Relaxed surfaces of DyCsTe4 (P4/nbm)

Miller indices refer to the conventional cell with roughly a = 6.9 Å, c = 9.4 Å. A slab's termination, or an adsorbate's site, needn't be the most stable one. Unless it was free, the lattice is the bulk crystal's, which may come from another functional.

A (001) slab (4 Cs, 4 Dy and 16 Te atoms), relaxed in r2SCAN+rVV10:
24
Lattice="6.8455 0 0 0 6.8455 0 0 0 35.1478" pbc="T T F"
Cs 5.134 5.134 8.479
Te 4.128 0.736 11.058
Te 6.14 2.687 11.058
Te 2.687 4.128 11.058
Te 0.736 6.14 11.058
Dy 1.711 1.711 12.865
Dy 5.134 5.134 12.883
Te 6.127 0.723 14.685
Te 4.141 2.7 14.685
Te 0.723 4.141 14.685
Te 2.7 6.127 14.685
Cs 1.711 1.711 17.575
Cs 5.134 5.134 17.573
Te 4.146 0.718 20.463
Te 6.123 2.704 20.463
Te 2.704 4.146 20.463
Te 0.718 6.123 20.463
Dy 1.711 1.711 22.265
Dy 5.134 5.134 22.282
Te 6.11 0.706 24.09
Te 4.158 2.717 24.09
Te 0.706 4.158 24.09
Te 2.717 6.11 24.09
Cs 1.711 1.711 26.669

A (001) slab (4 Cs, 4 Dy and 16 Te atoms), relaxed in r2SCAN+rVV10 with the first 8 atoms held:
24
Lattice="6.8455 0 0 0 6.8455 0 0 0 32.2666" pbc="T T F"
Dy 1.711 1.711 12.882
Dy 5.134 5.134 12.882
Te 6.125 0.721 14.693
Te 4.144 2.702 14.693
Te 0.721 4.144 14.693
Te 2.702 6.125 14.693
Cs 1.711 1.711 17.574
Cs 5.134 5.134 17.574
Cs 1.711 1.711 8.365
Cs 5.134 5.134 8.365
Te 4.129 0.706 11.046
Te 6.14 2.717 11.046
Te 2.717 4.129 11.046
Te 0.706 6.14 11.046
Te 4.145 0.722 20.382
Te 6.123 2.7 20.382
Te 2.7 4.145 20.382
Te 0.722 6.123 20.382
Dy 1.711 1.711 22.271
Dy 5.134 5.134 22.271
Te 6.123 0.722 24.064
Te 4.145 2.7 24.064
Te 0.722 4.145 24.064
Te 2.7 6.123 24.064

A (110) slab (6 Cs, 6 Dy and 24 Te atoms), relaxed in r2SCAN+rVV10:
36
Lattice="9.3839 0 0 0 9.6811 0 0 0 30.9016" pbc="T T F"
Te 0.822 2.408 8.312
Te 8.562 7.273 8.312
Te 7.693 2.423 9.379
Te 1.691 7.258 9.379
Cs 4.692 0 10.495
Cs 4.692 4.841 10.511
Dy 0 0 10.64
Dy 0 4.841 10.638
Te 1.796 2.42 11.487
Te 7.588 7.261 11.487
Te 7.565 1.015 13.041
Te 7.566 3.825 13.041
Te 1.818 5.856 13.041
Te 1.819 8.666 13.041
Te 1.845 2.421 14.366
Te 7.539 7.26 14.366
Dy 0 0 15.451
Cs 4.692 0 15.451
Dy 0 4.841 15.451
Cs 4.692 4.841 15.451
Te 7.539 2.421 16.536
Te 1.845 7.26 16.536
Te 1.819 1.015 17.861
Te 1.818 3.825 17.861
Te 7.566 5.856 17.861
Te 7.565 8.666 17.861
Te 7.588 2.42 19.414
Te 1.796 7.261 19.414
Dy 0 0 20.262
Dy 0 4.841 20.263
Cs 4.692 0 20.407
Cs 4.692 4.841 20.39
Te 1.691 2.423 21.523
Te 7.693 7.258 21.523
Te 8.562 2.408 22.59
Te 0.822 7.273 22.59

A (111) slab (6 Cs, 6 Dy and 24 Te atoms), relaxed in r2SCAN+rVV10 with the first 14 atoms held:
36
Lattice="9.6811 0 0 4.8405 10.5588 0 0 0 29.2857" pbc="T T F"
Cs 4.841 0.841 12.492
Cs 9.681 0.841 12.492
Te 7.261 3.869 12.907
Te 5.86 7.73 13.322
Te 8.662 7.73 13.322
Dy 4.841 5.011 14.643
Dy 9.681 5.011 14.643
Te 12.101 7.088 14.567
Te 2.42 2.935 14.719
Te 5.86 2.292 15.964
Te 8.662 2.292 15.964
Te 7.261 6.153 16.379
Cs 4.841 9.181 16.794
Cs 9.681 9.181 16.794
Te 11.186 9.021 8.29
Te 12.002 6.4 8.528
Cs 1.704 2.362 8.552
Te 13.972 9.728 8.952
Te 7.355 9.216 9.799
Te 7.285 5.143 10.357
Dy 4.9 7.212 10.464
Dy 9.675 7.215 10.459
Te 3.803 4.461 11.602
Te 10.689 4.485 11.698
Te 12.119 8.392 12.075
Te 2.403 1.63 17.211
Te 3.833 5.537 17.587
Te 10.718 5.561 17.684
Dy 4.846 2.807 18.826
Dy 9.622 2.81 18.822
Te 7.236 4.879 18.929
Te 7.167 0.807 19.487
Te 0.55 0.294 20.334
Cs 12.817 7.66 20.733
Te 2.52 3.622 20.758
Te 3.335 1.001 20.995

A (112) slab (8 Cs, 8 Dy and 32 Te atoms), relaxed in r2SCAN+rVV10 with the first 20 atoms held:
48
Lattice="9.6811 0 0 0 13.4826 0 0 0 29.0874" pbc="T T F"
Te 7.261 1.846 12.21
Te 7.261 9.332 12.978
Te 1.02 0.84 13.184
Te 3.821 0.84 13.184
Cs 0 4.583 13.569
Cs 4.841 4.583 13.569
Dy 0 11.325 13.569
Dy 4.841 11.325 13.569
Te 1.02 8.326 13.953
Te 3.821 8.326 13.953
Te 7.261 13.317 14.159
Te 7.261 7.321 14.928
Te 2.42 11.853 15.579
Te 2.42 5.857 16.347
Te 5.86 10.847 16.553
Te 8.662 10.847 16.553
Cs 0 1.108 16.938
Cs 4.841 1.108 16.938
Dy 0 7.849 16.938
Dy 4.841 7.849 16.938
Te 7.261 1.672 8.359
Te 2.42 2.6 9.449
Te 2.42 12.747 9.43
Te 5.722 4.153 9.752
Te 8.8 4.153 9.752
Cs 4.884 8.052 10.117
Cs 9.637 8.052 10.117
Dy 4.937 1.156 10.292
Dy 9.585 1.156 10.292
Te 2.42 5.216 10.426
Te 5.867 11.715 10.537
Te 8.655 11.715 10.537
Te 2.42 10.821 11.491
Te 5.867 4.842 17.067
Te 8.655 4.842 17.067
Te 2.42 9.848 17.56
Te 2.42 3.811 18.272
Te 7.261 8.323 19.012
Dy 5.032 4.288 19.908
Dy 9.489 4.288 19.908
Te 1.02 7.254 19.945
Te 3.821 7.254 19.945
Te 7.261 2.229 20.012
Cs 0.009 11.238 20.275
Cs 4.831 11.238 20.275
Te 0.997 1.642 20.836
Te 3.844 1.642 20.836
Te 7.261 6.233 20.905

A (112) slab (8 Cs, 8 Dy and 32 Te atoms), relaxed in r2SCAN+rVV10 with the first 20 atoms held:
48
Lattice="9.6811 0 0 0 13.4826 0 0 0 29.0874" pbc="T T F"
Te 7.261 1.846 12.21
Te 7.261 9.332 12.978
Te 1.02 0.84 13.184
Te 3.821 0.84 13.184
Cs 0 4.583 13.569
Cs 4.841 4.583 13.569
Dy 0 11.325 13.569
Dy 4.841 11.325 13.569
Te 1.02 8.326 13.953
Te 3.821 8.326 13.953
Te 7.261 13.317 14.159
Te 7.261 7.321 14.928
Te 2.42 11.853 15.579
Te 2.42 5.857 16.347
Te 5.86 10.847 16.553
Te 8.662 10.847 16.553
Cs 0 1.108 16.938
Cs 4.841 1.108 16.938
Dy 0 7.849 16.938
Dy 4.841 7.849 16.938
Te 7.261 1.513 8.319
Te 2.42 12.773 9.446
Te 2.42 2.662 9.526
Te 5.769 4.151 9.746
Te 8.752 4.151 9.746
Cs 4.897 8.044 10.092
Cs 9.625 8.044 10.092
Dy 4.954 1.164 10.277
Dy 9.568 1.164 10.277
Te 2.42 5.258 10.53
Te 5.869 11.706 10.558
Te 8.653 11.706 10.558
Te 2.42 10.827 11.483
Te 5.869 4.844 17.072
Te 8.653 4.844 17.072
Te 2.42 9.849 17.562
Te 2.42 3.817 18.279
Te 7.261 8.33 19.013
Dy 5.037 4.295 19.913
Dy 9.485 4.295 19.913
Te 1.021 7.259 19.948
Te 3.82 7.259 19.948
Te 7.261 2.227 20.004
Cs 0.01 11.245 20.27
Cs 4.83 11.245 20.27
Te 0.997 1.653 20.849
Te 3.844 1.653 20.849
Te 7.261 6.244 20.911
